Relaxed structures from a DFT study of the recoil ejection of H from the surface of β-Si3N4(10-10) with 4.5 NH2 and 4.5 NH per nm²

They can include metastable forms, forms that only their symmetry keeps from distorting, and reference structures, such as a clean host or a free molecule. Many lattices were held, and may come from another functional. Learned potentials proposed many of the starting structures, and made any amorphous part.

A slab (30 H, 54 N and 36 Si atoms), relaxed in r2SCAN with the first 48 atoms held:
120
Lattice="11.5584 0 0 -1.5723 11.451 0 0 0 23.1" pbc="T T F"
H 10.957 0.417 2
H 8.768 2.326 2
H 6.58 4.234 2
H 4.391 6.143 2
H 2.203 8.051 2
H 0.014 9.96 2
H 4.838 0.961 3.159
H 2.649 2.87 3.159
H 0.461 4.778 3.159
H 9.831 6.686 3.159
H 7.642 8.595 3.159
H 5.454 10.504 3.159
Si 10.872 0.317 3.477
Si 8.683 2.225 3.477
Si 6.495 4.134 3.477
Si 4.306 6.042 3.477
Si 2.118 7.951 3.477
Si -0.071 9.859 3.477
N 5.232 0.477 3.955
N 9.247 0.663 3.975
N 3.044 2.386 3.955
N 7.058 2.571 3.975
N 0.855 4.294 3.955
N 4.87 4.48 3.975
N 10.225 6.203 3.955
N 2.681 6.388 3.975
N 8.037 8.111 3.955
N 0.493 8.297 3.975
N 5.848 10.02 3.955
N 9.863 10.205 3.975
N 0.355 1.511 4.179
N 9.725 3.42 4.179
N 7.536 5.328 4.179
N 5.348 7.237 4.179
N 3.159 9.145 4.179
N 0.971 11.054 4.179
Si 1.998 1.187 4.629
Si -0.191 3.095 4.629
Si 9.18 5.003 4.629
Si 6.991 6.912 4.629
Si 4.802 8.821 4.629
Si 2.614 10.729 4.629
Si 6.138 1.516 4.997
Si 3.95 3.425 4.997
Si 1.761 5.333 4.997
Si -0.427 7.242 4.997
Si 8.943 9.15 4.997
Si 6.754 11.059 4.997
N 7.251 0.6 5.944
N 5.063 2.509 5.944
N 2.874 4.417 5.944
N 0.686 6.326 5.944
N 10.056 8.235 5.944
N 7.867 10.143 5.944
N 2.124 1.266 6.359
N -0.064 3.174 6.359
N 9.306 5.083 6.358
N 7.117 6.991 6.358
N 4.929 8.9 6.358
N 2.74 10.808 6.359
Si 3.24 0.342 7.311
Si 1.051 2.251 7.311
Si 10.421 4.159 7.311
Si 8.233 6.068 7.311
Si 6.044 7.977 7.311
Si 3.856 9.885 7.311
Si 7.369 0.724 7.671
Si 5.181 2.633 7.671
Si 2.992 4.541 7.671
Si 0.804 6.45 7.671
Si 10.174 8.358 7.671
Si 7.985 10.267 7.671
N 9.002 0.39 8.145
N 6.814 2.299 8.145
N 4.625 4.207 8.145
N 2.437 6.116 8.145
N 0.248 8.024 8.144
N 9.618 9.933 8.145
N 4.142 1.417 8.307
N 1.954 3.326 8.307
N -0.235 5.234 8.307
N 9.136 7.143 8.307
N 6.947 9.051 8.307
N 4.758 10.96 8.307
N 0.158 1.209 8.369
N 9.528 3.117 8.369
N 7.34 5.026 8.369
N 5.151 6.934 8.369
N 2.963 8.842 8.369
N 0.774 10.751 8.369
Si 10.087 1.542 8.847
Si 7.899 3.45 8.847
Si 5.71 5.359 8.847
Si 3.522 7.267 8.847
Si 1.333 9.176 8.847
Si -0.855 11.084 8.847
H 4.529 0.957 9.126
H 2.341 2.865 9.125
H 0.152 4.774 9.126
H 9.522 6.682 9.125
H 7.333 8.591 9.126
H 5.144 10.5 9.126
N 10.036 1.281 10.555
N 7.847 3.189 10.555
N 5.659 5.098 10.555
N 3.471 7.006 10.555
N 1.282 8.915 10.555
N -0.906 10.824 10.555
H 9.123 1.521 10.941
H 6.934 3.431 10.94
H 4.747 5.341 10.941
H 2.558 7.246 10.942
H 0.369 9.158 10.941
H 9.74 11.065 10.941
H 10.744 1.793 11.074
H 8.555 3.702 11.074
H 6.368 5.611 11.073
H 4.179 7.519 11.074
H 1.991 9.428 11.074
H -0.198 11.337 11.074
